Relaxed crystal structures

SrSe (Fm-3m), relaxed in PBE:
{"group": "Fm-3m", "cell": {"a": 6.295}, "sites": [["Sr", "4a", 0, 0, 0], ["Se", "4b", 0.5, 0.5, 0.5]]}

CsBr (Fm-3m), relaxed in PBE:
{"group": "Fm-3m", "cell": {"a": 7.391}, "sites": [["Cs", "4a", 0, 0, 0], ["Br", "4b", 0.5, 0.5, 0.5]]}
